Relaxed structures from a DFT study of Sn on Ga's site at the extrinsic stacking fault on (0001) in GaN (P63mc)

They can include metastable forms and reference structures, such as a clean host or a free molecule. Learned potentials proposed many of the starting structures, and made any amorphous part.

A guest at one site (Ga131N132Sn, charge +1), relaxed in r2SCAN:
264
Lattice="9.551 -5.5143 0 0 11.0286 0 0 0 28.5262" pbc="T T T"
N 4.776 -2.757 1.947
N 7.96 -2.758 1.947
N 0 0 1.948
N 3.184 0 1.948
N 6.368 0 1.947
N 1.592 2.757 1.948
N 4.775 2.757 1.947
N 7.959 2.757 1.947
N 0 5.514 1.947
N 3.184 5.514 1.947
N 6.368 5.514 1.947
N 1.592 8.272 1.947
Ga 6.368 -3.676 2.58
Ga 1.592 -0.919 2.582
Ga 4.776 -0.919 2.581
Ga 7.96 -0.919 2.58
Ga 0 1.838 2.582
Ga 3.184 1.838 2.582
Ga 6.367 1.838 2.58
Ga 1.592 4.595 2.581
Ga 4.776 4.595 2.58
Ga 7.959 4.595 2.581
Ga 0 7.353 2.58
Ga 3.184 7.353 2.58
N 6.368 -3.676 4.536
N 1.592 -0.919 4.539
N 4.776 -0.919 4.538
N 7.96 -0.919 4.536
N 0 1.838 4.539
N 3.184 1.838 4.539
N 6.367 1.838 4.536
N 1.592 4.596 4.538
N 4.775 4.595 4.536
N 7.959 4.595 4.538
N 0 7.353 4.536
N 3.184 7.353 4.536
Ga 4.776 -2.758 5.166
Ga 7.959 -2.757 5.167
Ga -0.001 0 5.168
Ga 3.185 0 5.168
Ga 6.369 0 5.166
Ga 1.592 2.758 5.168
Ga 4.777 2.758 5.167
Ga 7.959 2.756 5.166
Ga -0.001 5.515 5.166
Ga 3.185 5.515 5.166
Ga 6.366 5.515 5.166
Ga 1.592 8.271 5.167
N 7.959 -2.757 7.126
N 3.186 -0.001 7.129
N 6.371 0 7.124
N 9.549 0.003 7.124
N 1.592 2.76 7.129
N 4.776 2.758 7.126
N 7.958 2.754 7.124
N 3.186 5.517 7.124
N 6.364 5.515 7.124
N 9.549 5.513 7.129
N 1.592 8.271 7.126
N 4.777 8.269 7.124
Ga 9.549 -3.675 7.749
Ga 4.784 -0.924 7.746
Ga 3.186 1.84 7.749
Ga 1.592 4.605 7.746
Ga 7.951 4.591 7.746
Ga 1.592 10.107 7.749
Ga 7.961 -0.919 7.756
Ga 6.367 1.836 7.756
Ga 9.55 1.84 7.756
Ga 4.774 4.596 7.756
Ga 3.185 7.354 7.756
Ga 6.368 7.351 7.756
N 6.372 -3.68 9.717
N 1.592 -0.918 9.718
N 4.791 -0.927 9.706
N 7.965 -0.92 9.717
N 0.001 1.838 9.718
N 3.183 1.838 9.718
N 6.364 1.835 9.717
N 9.55 1.844 9.717
N 1.592 4.613 9.706
N 4.771 4.594 9.717
N 7.944 4.587 9.706
N 3.185 7.358 9.717
Ga 7.958 -2.756 10.349
Ga 3.205 -0.012 10.298
Ga 6.375 -0.002 10.346
Ga 9.55 0.008 10.346
Ga 1.592 2.782 10.298
Ga 4.778 2.758 10.348
Ga 7.954 2.752 10.346
Ga 3.186 5.522 10.346
Ga 6.36 5.512 10.346
Ga 9.53 5.502 10.298
Ga 1.592 8.27 10.348
Ga 4.782 8.266 10.346
N 4.79 -2.766 12.307
N 7.963 -2.759 12.311
N 3.264 -0.046 12.278
N 6.382 -0.007 12.307
N 7.946 2.748 12.307
N 1.592 2.85 12.278
N 4.772 2.755 12.311
N 0 5.531 12.307
N 3.185 5.531 12.307
N 6.353 5.507 12.307
N 9.471 5.468 12.278
N 1.592 8.276 12.311
Ga 6.369 -1.839 12.959
Ga 9.518 -1.796 12.963
Sn 1.592 0.919 12.954
Ga 4.829 0.927 12.963
Ga 7.959 0.919 12.959
Ga 9.532 3.627 12.963
Ga 3.217 3.718 12.963
Ga 6.366 3.676 12.959
Ga 1.592 6.435 12.959
Ga 4.776 6.434 12.959
Ga 7.907 6.441 12.963
Ga 3.204 9.141 12.963
N 7.959 -4.595 14.91
N 3.184 -1.839 14.91
N 6.367 -1.838 14.91
N 4.776 0.92 14.91
N 7.96 0.919 14.91
N 0 3.676 14.91
N 3.185 3.676 14.91
N 6.368 3.677 14.91
N 1.592 6.433 14.91
N 4.776 6.433 14.91
N 0 9.19 14.91
N 1.592 0.919 15.006
Ga 6.361 -3.673 15.566
Ga 9.516 -3.656 15.6
Ga 4.778 -0.92 15.565
Ga 7.954 -0.915 15.566
Ga 6.374 1.841 15.566
Ga 3.219 1.858 15.6
Ga 1.592 4.598 15.565
Ga 4.782 4.599 15.566
Ga 7.957 4.594 15.565
Ga 0 7.345 15.566
Ga 3.185 7.345 15.566
Ga 1.592 10.069 15.6
N 6.367 -3.675 17.51
N 9.547 -3.674 17.527
N 4.775 -0.919 17.509
N 7.958 -0.919 17.51
N 3.189 1.841 17.527
N 6.368 1.839 17.51
N 1.592 4.594 17.509
N 4.777 4.595 17.51
N 7.96 4.596 17.509
N 0.001 7.351 17.51
N 3.184 7.351 17.51
N 1.592 10.104 17.527
Ga 4.775 -2.758 18.164
Ga 7.952 -2.753 18.173
Ga 3.187 -0.002 18.172
Ga 6.367 0.001 18.164
Ga 1.592 2.761 18.172
Ga 4.784 2.761 18.173
Ga 7.961 2.757 18.164
Ga 0 5.513 18.164
Ga 3.185 5.513 18.164
Ga 6.368 5.515 18.164
Ga 9.548 5.512 18.172
Ga 1.592 8.262 18.173
N 4.775 -2.757 20.106
N 7.958 -2.757 20.112
N 0 -0.001 20.111
N 3.184 -0.001 20.111
N 6.367 0 20.106
N 1.592 2.757 20.111
N 4.778 2.758 20.112
N 7.96 2.757 20.106
N 0 5.513 20.106
N 3.184 5.513 20.106
N 6.368 5.514 20.106
N 1.592 8.269 20.112
Ga 4.777 -0.92 20.757
Ga 7.959 -0.918 20.757
Ga 0 1.838 20.758
Ga 3.185 1.838 20.758
Ga 6.369 1.837 20.757
Ga 1.592 4.596 20.757
Ga 4.776 4.596 20.757
Ga 7.959 4.594 20.757
Ga -0.001 7.351 20.757
Ga 3.185 7.351 20.757
Ga 6.366 7.352 20.757
Ga 1.592 10.108 20.758
N 6.367 -3.677 22.701
N 1.592 -0.92 22.701
N 4.776 -0.92 22.701
N 7.96 -0.919 22.701
N 0 1.838 22.701
N 3.184 1.838 22.701
N 6.368 1.837 22.701
N 1.592 4.595 22.701
N 4.776 4.595 22.701
N 7.959 4.595 22.701
N 0 7.352 22.701
N 3.184 7.352 22.701
Ga 4.776 -2.758 23.346
Ga 7.959 -2.757 23.345
Ga 0 -0.001 23.346
Ga 3.184 -0.001 23.346
Ga 6.368 0 23.346
Ga 1.592 2.757 23.346
Ga 4.776 2.757 23.345
Ga 7.96 2.757 23.346
Ga 0 5.514 23.346
Ga 3.184 5.514 23.346
Ga 6.368 5.514 23.346
Ga 1.592 8.271 23.345
N 4.776 -2.758 25.293
N 7.959 -2.758 25.292
N 0 0 25.292
N 3.184 0 25.292
N 6.368 0 25.293
N 1.592 2.757 25.292
N 4.776 2.757 25.292
N 7.96 2.757 25.293
N 0 5.514 25.293
N 3.184 5.514 25.293
N 6.368 5.514 25.293
N 1.592 8.271 25.292
Ga 6.368 -3.677 25.934
Ga 1.592 -0.919 25.933
Ga 4.776 -0.919 25.934
Ga 7.959 -0.919 25.934
Ga 0 1.838 25.933
Ga 3.184 1.838 25.933
Ga 6.368 1.838 25.934
Ga 1.592 4.595 25.934
Ga 4.776 4.595 25.934
Ga 7.96 4.595 25.934
Ga 0 7.352 25.934
Ga 3.184 7.352 25.934
N 6.368 -3.676 27.883
N 1.592 -0.919 27.883
N 4.776 -0.919 27.883
N 7.96 -0.919 27.883
N 0 1.838 27.883
N 3.184 1.838 27.883
N 6.368 1.838 27.883
N 1.592 4.595 27.883
N 4.776 4.595 27.883
N 7.96 4.595 27.883
N 0 7.352 27.883
N 3.184 7.352 27.883
Ga 4.776 -2.757 28.521
Ga 7.96 -2.758 28.521
Ga 0 0 28.521
Ga 3.184 0 28.521
Ga 6.368 0 28.521
Ga 1.592 2.757 28.521
Ga 4.776 2.757 28.521
Ga 7.959 2.757 28.521
Ga 0 5.514 28.521
Ga 3.184 5.514 28.521
Ga 6.368 5.514 28.521
Ga 1.592 8.271 28.521

A guest at one site (Ga131N132Sn, charge +1), relaxed in r2SCAN:
264
Lattice="9.551 -5.5143 0 0 11.0286 0 0 0 28.5262" pbc="T T T"
Ga 4.776 -2.758 0
Ga 7.96 -2.758 0
Ga 0.001 -0.001 0
Ga 3.184 -0.001 0
Ga 6.368 -0.001 0
Ga 1.592 2.756 0
Ga 4.776 2.756 0
Ga 7.96 2.756 0
Ga 0.001 5.514 0
Ga 3.184 5.514 0
Ga 6.368 5.514 0
Ga 1.592 8.271 0
N 4.776 -2.758 1.949
N 7.96 -2.758 1.949
N 0.001 -0.001 1.949
N 3.184 0 1.949
N 6.368 -0.001 1.949
N 1.593 2.757 1.949
N 4.776 2.757 1.949
N 7.96 2.757 1.949
N 0.001 5.514 1.949
N 3.184 5.514 1.949
N 6.368 5.514 1.949
N 1.593 8.271 1.949
Ga 6.368 -3.677 2.586
Ga 1.593 -0.919 2.587
Ga 4.776 -0.919 2.587
Ga 7.96 -0.92 2.587
Ga 0.001 1.838 2.587
Ga 3.184 1.838 2.587
Ga 6.368 1.838 2.587
Ga 1.593 4.595 2.587
Ga 4.776 4.595 2.587
Ga 7.96 4.595 2.587
Ga 0.001 7.352 2.586
Ga 3.184 7.352 2.587
N 6.368 -3.677 4.539
N 1.593 -0.919 4.539
N 4.776 -0.919 4.539
N 7.96 -0.92 4.539
N 0.001 1.838 4.539
N 3.185 1.838 4.539
N 6.368 1.838 4.539
N 1.593 4.595 4.539
N 4.776 4.595 4.539
N 7.96 4.595 4.539
N 0.001 7.352 4.539
N 3.185 7.352 4.539
Ga 4.777 -2.758 5.173
Ga 7.96 -2.758 5.173
Ga 0 -0.001 5.173
Ga 3.184 0 5.173
Ga 6.368 -0.001 5.173
Ga 1.593 2.757 5.173
Ga 4.776 2.757 5.173
Ga 7.96 2.756 5.173
Ga 0.001 5.514 5.173
Ga 3.185 5.514 5.173
Ga 6.368 5.514 5.173
Ga 1.592 8.271 5.173
N 4.777 -2.757 7.128
N 7.96 -2.758 7.128
N 0 -0.001 7.129
N 3.185 0 7.129
N 6.369 -0.001 7.129
N 1.593 2.757 7.129
N 4.777 2.757 7.129
N 7.96 2.756 7.128
N 0.002 5.515 7.128
N 3.185 5.515 7.129
N 6.368 5.515 7.128
N 1.592 8.271 7.128
Ga 6.368 -3.676 7.761
Ga 1.592 -0.92 7.758
Ga 4.777 -0.92 7.758
Ga 7.962 -0.921 7.758
Ga 0 1.838 7.758
Ga 3.185 1.838 7.758
Ga 6.369 1.838 7.758
Ga 1.593 4.596 7.758
Ga 4.776 4.596 7.758
Ga 7.958 4.594 7.758
Ga 0.001 7.352 7.761
Ga 3.185 7.355 7.758
N 6.368 -3.676 9.72
N 1.591 -0.918 9.717
N 4.778 -0.918 9.717
N 7.966 -0.922 9.716
N 0.001 1.837 9.717
N 3.185 1.838 9.718
N 6.368 1.836 9.717
N 1.594 4.596 9.717
N 4.775 4.596 9.717
N 7.955 4.592 9.716
N 0.001 7.352 9.72
N 3.185 7.359 9.716
Ga 4.777 -2.756 10.347
Ga 7.961 -2.759 10.347
Ga 3.185 -0.002 10.338
Ga 6.376 -0.004 10.336
Ga 1.591 2.758 10.338
Ga 4.778 2.758 10.338
Ga 7.959 2.756 10.347
Ga 0.003 5.514 10.347
Ga 3.185 5.523 10.336
Ga 6.366 5.514 10.347
Ga 9.545 5.51 10.336
Ga 1.592 8.273 10.347
N 4.777 -2.752 12.31
N 7.964 -2.761 12.31
N 3.185 0.001 12.31
N 6.383 -0.008 12.298
N 1.594 2.757 12.31
N 4.775 2.756 12.31
N 7.956 2.754 12.31
N 0.006 5.512 12.31
N 3.184 5.531 12.298
N 6.363 5.512 12.31
N 9.537 5.506 12.298
N 1.592 8.277 12.31
Ga 6.374 -1.843 12.942
Ga 1.572 0.907 12.895
Ga 4.797 0.907 12.895
Ga 7.967 0.917 12.942
Ga -0.001 3.677 12.945
Ga 3.185 3.7 12.895
Ga 6.37 3.677 12.945
Ga 9.546 3.671 12.942
Ga 1.591 6.441 12.942
Ga 4.778 6.441 12.942
Ga 7.953 6.431 12.942
Ga 3.185 9.189 12.945
N 3.184 -1.834 14.908
N 6.382 -1.847 14.903
N 1.513 0.873 14.874
N 4.856 0.873 14.874
N 7.975 0.911 14.903
N 0.005 3.674 14.908
N 6.364 3.674 14.908
N 9.538 3.667 14.903
N 3.184 3.768 14.874
N 1.592 6.45 14.903
N 4.777 6.45 14.903
N 7.945 6.425 14.903
Sn 3.184 1.838 15.549
Ga 6.368 -3.676 15.554
Ga 9.499 -3.669 15.559
Ga 4.796 -0.969 15.559
Ga 7.961 -0.92 15.555
Ga 6.421 1.845 15.559
Ga 1.56 4.637 15.559
Ga 4.809 4.637 15.559
Ga 7.958 4.594 15.555
Ga 0.001 7.352 15.554
Ga 3.184 7.354 15.555
Ga 1.573 10.06 15.559
N 6.368 -3.677 17.504
N 1.592 -0.92 17.505
N 4.776 -0.92 17.505
N 7.96 -0.919 17.506
N 0 1.838 17.505
N 6.368 1.838 17.505
N 1.592 4.595 17.505
N 4.776 4.595 17.505
N 7.96 4.595 17.506
N 0.001 7.352 17.504
N 3.184 7.352 17.506
N 3.184 1.838 17.599
Ga 7.953 -2.755 18.163
Ga 3.184 -0.041 18.196
Ga 6.371 -0.002 18.163
Ga 9.546 0.004 18.163
Ga 1.557 2.777 18.196
Ga 4.811 2.777 18.196
Ga 7.966 2.759 18.163
Ga 3.184 5.517 18.163
Ga 6.373 5.518 18.163
Ga 9.549 5.512 18.163
Ga 1.591 8.264 18.163
Ga 4.777 8.264 18.163
N 4.776 -2.758 20.105
N 7.959 -2.758 20.105
N 0.001 -0.001 20.105
N 3.184 -0.006 20.122
N 6.367 0 20.105
N 1.588 2.759 20.122
N 4.78 2.759 20.122
N 7.96 2.756 20.105
N 0.001 5.514 20.105
N 3.184 5.513 20.105
N 6.368 5.514 20.105
N 1.592 8.271 20.105
Ga 6.368 -3.677 20.757
Ga 9.545 -3.68 20.764
Ga 4.781 -0.924 20.764
Ga 7.96 -0.92 20.757
Ga 3.184 1.837 20.763
Ga 6.374 1.835 20.764
Ga 1.592 4.601 20.764
Ga 4.777 4.601 20.764
Ga 7.959 4.594 20.757
Ga 0 7.352 20.757
Ga 3.184 7.352 20.757
Ga 1.587 10.105 20.764
N 6.368 -3.677 22.699
N 4.777 -0.921 22.704
N 7.96 -0.92 22.699
N -0.001 1.836 22.704
N 3.184 1.837 22.702
N 6.369 1.836 22.704
N 1.592 4.596 22.704
N 4.776 4.596 22.704
N 7.959 4.594 22.699
N 0 7.352 22.699
N 3.184 7.352 22.699
N 1.591 10.108 22.704
Ga 7.959 -2.757 23.35
Ga 3.184 -0.002 23.35
Ga 1.592 2.757 23.35
Ga 4.777 2.757 23.35
Ga 7.961 2.757 23.35
Ga -0.001 5.514 23.35
Ga 6.369 5.514 23.35
Ga 1.592 8.269 23.35
Ga 4.776 8.269 23.35
Ga 6.369 -0.002 23.351
Ga 3.184 5.515 23.351
Ga -0.001 11.027 23.351
N 4.776 -2.758 25.293
N 7.959 -2.758 25.293
N 0 -0.001 25.294
N 3.184 -0.001 25.293
N 6.368 -0.001 25.294
N 1.592 2.756 25.293
N 4.776 2.756 25.293
N 7.96 2.757 25.293
N 0 5.514 25.293
N 3.184 5.514 25.294
N 6.368 5.514 25.293
N 1.592 8.27 25.293
Ga 6.368 -3.677 25.938
Ga 1.592 -0.92 25.938
Ga 4.776 -0.92 25.938
Ga 7.96 -0.92 25.939
Ga 0 1.837 25.938
Ga 3.184 1.837 25.938
Ga 6.368 1.837 25.938
Ga 1.592 4.595 25.938
Ga 4.776 4.595 25.938
Ga 7.96 4.594 25.939
Ga 0.001 7.352 25.939
Ga 3.184 7.352 25.939
N 6.368 -3.677 27.885
N 1.592 -0.92 27.885
N 4.776 -0.92 27.885
N 7.96 -0.92 27.885
N 0.001 1.837 27.885
N 3.184 1.837 27.885
N 6.368 1.837 27.885
N 1.592 4.595 27.885
N 4.776 4.595 27.885
N 7.96 4.595 27.885
N 0.001 7.352 27.885
N 3.184 7.352 27.885

A guest at one site (Ga131N132Sn, charge +1), relaxed in r2SCAN:
264
Lattice="9.551 -5.5143 0 0 11.0286 0 0 0 28.5262" pbc="T T T"
N 4.775 -2.757 1.942
N 7.96 -2.757 1.946
N 0 0 1.949
N 3.183 -0.001 1.946
N 6.367 0 1.943
N 1.591 2.757 1.946
N 4.775 2.757 1.942
N 7.959 2.758 1.946
N 0 5.514 1.942
N 3.183 5.514 1.943
N 6.368 5.514 1.946
N 1.592 8.272 1.946
Ga 6.366 -3.676 2.573
Ga 1.591 -0.919 2.579
Ga 4.776 -0.92 2.574
Ga 7.959 -0.918 2.574
Ga 0 1.838 2.579
Ga 3.184 1.839 2.573
Ga 6.366 1.838 2.574
Ga 1.591 4.596 2.574
Ga 4.774 4.594 2.574
Ga 7.959 4.595 2.579
Ga 0 7.351 2.573
Ga 3.185 7.352 2.574
N 6.365 -3.675 4.531
N 1.591 -0.919 4.542
N 4.777 -0.92 4.531
N 7.959 -0.917 4.531
N 0 1.838 4.542
N 3.185 1.839 4.531
N 6.365 1.837 4.531
N 1.591 4.597 4.531
N 4.774 4.594 4.531
N 7.959 4.595 4.542
N 0 7.35 4.531
N 3.185 7.351 4.531
Ga 4.774 -2.757 5.163
Ga 7.953 -2.753 5.157
Ga 0 0 5.166
Ga 3.19 0.003 5.157
Ga 6.367 0 5.162
Ga 1.597 2.761 5.157
Ga 4.776 2.758 5.163
Ga 7.958 2.75 5.157
Ga 0 5.513 5.163
Ga 3.183 5.514 5.162
Ga 6.36 5.517 5.157
Ga 1.592 8.264 5.157
N 4.775 -2.757 7.124
N 7.951 -2.75 7.118
N 3.194 0.003 7.118
N 6.367 0 7.12
N 7.957 2.746 7.118
N 1.6 2.764 7.118
N 4.775 2.757 7.124
N 0 5.514 7.124
N 3.183 5.514 7.12
N 6.357 5.518 7.118
N 1.594 8.261 7.118
N 0 0 7.153
Ga 1.617 -0.934 7.711
Ga 0 1.867 7.711
Ga 7.933 4.58 7.711
Ga 6.365 -3.675 7.756
Ga 4.783 -0.922 7.755
Ga 7.957 -0.911 7.755
Ga 3.186 1.839 7.756
Ga 6.361 1.833 7.755
Ga 1.593 4.603 7.755
Ga 4.768 4.593 7.755
Ga 0 7.35 7.756
Ga 3.189 7.347 7.755
N 6.371 -3.679 9.717
N 1.673 -0.966 9.688
N 4.79 -0.926 9.714
N 7.958 -0.902 9.714
N 3.179 1.836 9.717
N 6.353 1.828 9.714
N 0 1.932 9.688
N 7.878 4.548 9.688
N 1.593 4.612 9.714
N 4.76 4.588 9.714
N 3.197 7.343 9.714
N 0 7.357 9.717
Ga 4.776 -2.758 10.362
Ga 7.926 -2.715 10.368
Sn 0 0 10.353
Ga 3.237 0.008 10.368
Ga 6.367 0 10.363
Ga 7.939 2.707 10.368
Ga 1.625 2.799 10.368
Ga 4.774 2.756 10.362
Ga 0 5.516 10.362
Ga 3.183 5.514 10.363
Ga 6.314 5.522 10.368
Ga 1.611 8.221 10.368
N 4.775 -2.757 12.313
N 7.958 -2.757 12.315
N 3.184 0.001 12.315
N 6.367 0 12.315
N 1.593 2.757 12.315
N 4.776 2.757 12.313
N 7.959 2.756 12.315
N 0 5.514 12.313
N 3.183 5.514 12.315
N 6.366 5.515 12.315
N 1.591 8.27 12.315
N 0 0 12.406
Ga 7.925 -4.576 13.004
Ga 3.186 -1.84 12.969
Ga 6.361 -1.834 12.971
Ga 1.626 0.939 13.004
Ga 4.782 0.922 12.971
Ga 7.958 0.911 12.971
Ga 0 3.679 12.969
Ga 3.19 3.68 12.971
Ga 6.365 3.675 12.969
Ga 1.592 6.426 12.971
Ga 4.769 6.437 12.971
Ga 0 9.151 13.004
N 7.954 -4.593 14.932
N 3.182 -1.838 14.913
N 6.366 -1.838 14.915
N 1.596 0.922 14.932
N 4.776 0.92 14.915
N 7.959 0.918 14.915
N 0 3.675 14.913
N 3.185 3.676 14.915
N 6.368 3.677 14.913
N 1.591 6.432 14.915
N 4.775 6.434 14.915
N 0 9.185 14.932
Ga 6.359 -3.672 15.577
Ga 1.595 -0.921 15.575
Ga 4.774 -0.918 15.567
Ga 7.958 -0.92 15.567
Ga 0 1.842 15.575
Ga 3.191 1.842 15.577
Ga 6.368 1.838 15.567
Ga 1.592 4.594 15.567
Ga 4.776 4.596 15.567
Ga 7.955 4.593 15.575
Ga 0 7.343 15.577
Ga 3.182 7.352 15.567
N 6.365 -3.675 17.517
N 1.592 -0.919 17.516
N 4.775 -0.919 17.511
N 7.959 -0.92 17.511
N 0 1.838 17.516
N 3.185 1.839 17.517
N 6.368 1.838 17.511
N 1.592 4.594 17.511
N 4.776 4.596 17.511
N 7.958 4.595 17.516
N 0 7.35 17.517
N 3.183 7.353 17.511
Ga 4.773 -2.756 18.165
Ga 7.958 -2.757 18.165
Ga 0 0 18.166
Ga 3.184 0 18.165
Ga 6.367 0 18.162
Ga 1.592 2.758 18.165
Ga 4.777 2.758 18.165
Ga 7.959 2.756 18.165
Ga 0 5.511 18.165
Ga 3.183 5.514 18.162
Ga 6.366 5.514 18.165
Ga 1.592 8.27 18.165
N 4.774 -2.757 20.109
N 7.959 -2.757 20.109
N 0 0 20.109
N 3.183 0 20.109
N 6.367 0 20.107
N 1.592 2.757 20.109
N 4.776 2.757 20.109
N 7.959 2.757 20.109
N 0 5.513 20.109
N 3.183 5.514 20.107
N 6.367 5.514 20.109
N 1.591 8.271 20.109
Ga 6.367 -3.676 20.753
Ga 1.592 -0.919 20.753
Ga 4.775 -0.919 20.753
Ga 7.958 -0.919 20.753
Ga 0 1.838 20.753
Ga 3.184 1.838 20.753
Ga 6.367 1.838 20.753
Ga 1.592 4.595 20.753
Ga 4.775 4.595 20.753
Ga 7.959 4.595 20.753
Ga 0 7.352 20.753
Ga 3.183 7.352 20.753
N 6.367 -3.676 22.7
N 1.591 -0.919 22.7
N 4.775 -0.919 22.7
N 7.959 -0.919 22.7
N 0 1.838 22.7
N 3.183 1.838 22.7
N 6.367 1.838 22.7
N 1.592 4.595 22.7
N 4.775 4.595 22.7
N 7.959 4.595 22.7
N 0 7.352 22.7
N 3.183 7.352 22.7
Ga 4.775 -2.757 23.341
Ga 7.959 -2.757 23.341
Ga 0 0 23.341
Ga 3.183 0 23.341
Ga 6.367 0 23.341
Ga 1.591 2.757 23.341
Ga 4.775 2.757 23.341
Ga 7.959 2.757 23.341
Ga 0 5.514 23.341
Ga 3.183 5.514 23.341
Ga 6.367 5.514 23.341
Ga 1.591 8.271 23.341
N 4.775 -2.757 25.291
N 7.959 -2.758 25.291
N 0 0 25.291
N 3.183 0 25.291
N 6.367 0 25.291
N 1.591 2.757 25.291
N 4.775 2.757 25.291
N 7.959 2.757 25.291
N 0 5.514 25.291
N 3.183 5.514 25.291
N 6.367 5.514 25.291
N 1.591 8.272 25.291
Ga 6.367 -3.676 25.929
Ga 1.591 -0.919 25.929
Ga 4.775 -0.919 25.928
Ga 7.959 -0.919 25.928
Ga 0 1.838 25.929
Ga 3.183 1.838 25.929
Ga 6.367 1.838 25.928
Ga 1.591 4.595 25.928
Ga 4.775 4.595 25.928
Ga 7.959 4.595 25.929
Ga 0 7.353 25.929
Ga 3.183 7.352 25.928
N 6.367 -3.677 27.882
N 1.591 -0.919 27.882
N 4.775 -0.919 27.881
N 7.959 -0.92 27.881
N 0 1.837 27.882
N 3.183 1.838 27.882
N 6.368 1.838 27.881
N 1.592 4.595 27.881
N 4.776 4.595 27.881
N 7.959 4.595 27.882
N 0 7.353 27.882
N 3.183 7.353 27.881
Ga 4.775 -2.757 28.514
Ga 7.959 -2.757 28.516
Ga 0 0 28.517
Ga 3.183 0 28.516
Ga 6.367 0 28.514
Ga 1.591 2.757 28.516
Ga 4.775 2.757 28.514
Ga 7.959 2.758 28.516
Ga 0 5.514 28.514
Ga 3.183 5.514 28.514
Ga 6.367 5.514 28.516
Ga 1.592 8.272 28.516
